Relaxed crystal structures

Nb3SiO6F6 (Im-3m), relaxed in r2SCAN:
{"group": "Im-3m", "cell": {"a": 7.694}, "sites": [["Si", "2a", 0, 0, 0], ["Nb", "6b", 0, 0.5, 0.5], ["O", "12d", 0.25, 0, 0.5], ["F", "12e", 0.2194, 0, 0]]}

KNbO2F (P4/mmm), relaxed in r2SCAN:
{"group": "P4/mmm", "cell": {"a": 3.994, "c": 4.278}, "sites": [["K", "1d", 0.5, 0.5, 0.5], ["Nb", "1a", 0, 0, 0], ["O", "2f", 0, 0.5, 0], ["F", "1b", 0, 0, 0.5]]}

Ba2MgNbO6 (Fm-3m), relaxed in r2SCAN:
{"group": "Fm-3m", "cell": {"a": 8.198}, "sites": [["Ba", "8c", 0.25, 0.25, 0.25], ["Mg", "4b", 0.5, 0.5, 0.5], ["Nb", "4a", 0, 0, 0], ["O", "24e", 0.243, 0, 0]]}

Ba2CdNbO6 (Fm-3m), relaxed in r2SCAN:
{"group": "Fm-3m", "cell": {"a": 8.381}, "sites": [["Ba", "8c", 0.25, 0.25, 0.25], ["Cd", "4b", 0.5, 0.5, 0.5], ["Nb", "4a", 0, 0, 0], ["O", "24e", 0.2359, 0, 0]]}

Ba2CdNbO6 (I4/m), relaxed in r2SCAN:
{"group": "I4/m", "cell": {"a": 5.914, "c": 8.424}, "sites": [["Ba", "4d", 0, 0.5, 0.25], ["Cd", "2b", 0, 0, 0.5], ["Nb", "2a", 0, 0, 0], ["O", "4e", 0, 0, 0.235], ["O", "8h", 0.2116, 0.2594, 0]]}

Sr2PbNbO6 (P21/c), relaxed in r2SCAN:
{"group": "P2_1/n", "cell": {"a": 5.827, "b": 5.99, "c": 8.311, "beta": 89.9}, "sites": [["Sr", "4e", 0.988, 0.0484, 0.2512], ["Pb", "2b", 0.5, 0, 0], ["Nb", "2c", 0, 0.5, 0], ["O", "4e", 0.0947, 0.4646, 0.2291], ["O", "4e", 0.7238, 0.3144, 0.0459], ["O", "4e", 0.1808, 0.2254, 0.9454]]}

InNb3S6 (P6322), relaxed in r2SCAN:
{"group": "P6_322", "cell": {"a": 5.838, "c": 13.438}, "sites": [["In", "2c", "1/3", "2/3", 0.25], ["Nb", "2a", 0, 0, 0], ["Nb", "4f", "1/3", "2/3", 0.9967], ["S", "12i", 0.3317, 0.0002, 0.1159]]}

TaNbO3F3 (R3m), relaxed in r2SCAN:
{"group": "R3m", "cell": {"a": 5.612, "c": 13.739}, "sites": [["Nb", "3a", 0, 0, 0.2363], ["Ta", "3a", 0, 0, 0.7638], ["O", "9b", 0.4995, 0.5005, 0.4997], ["F", "9b", 0.5025, 0.4975, 0.0003]]}
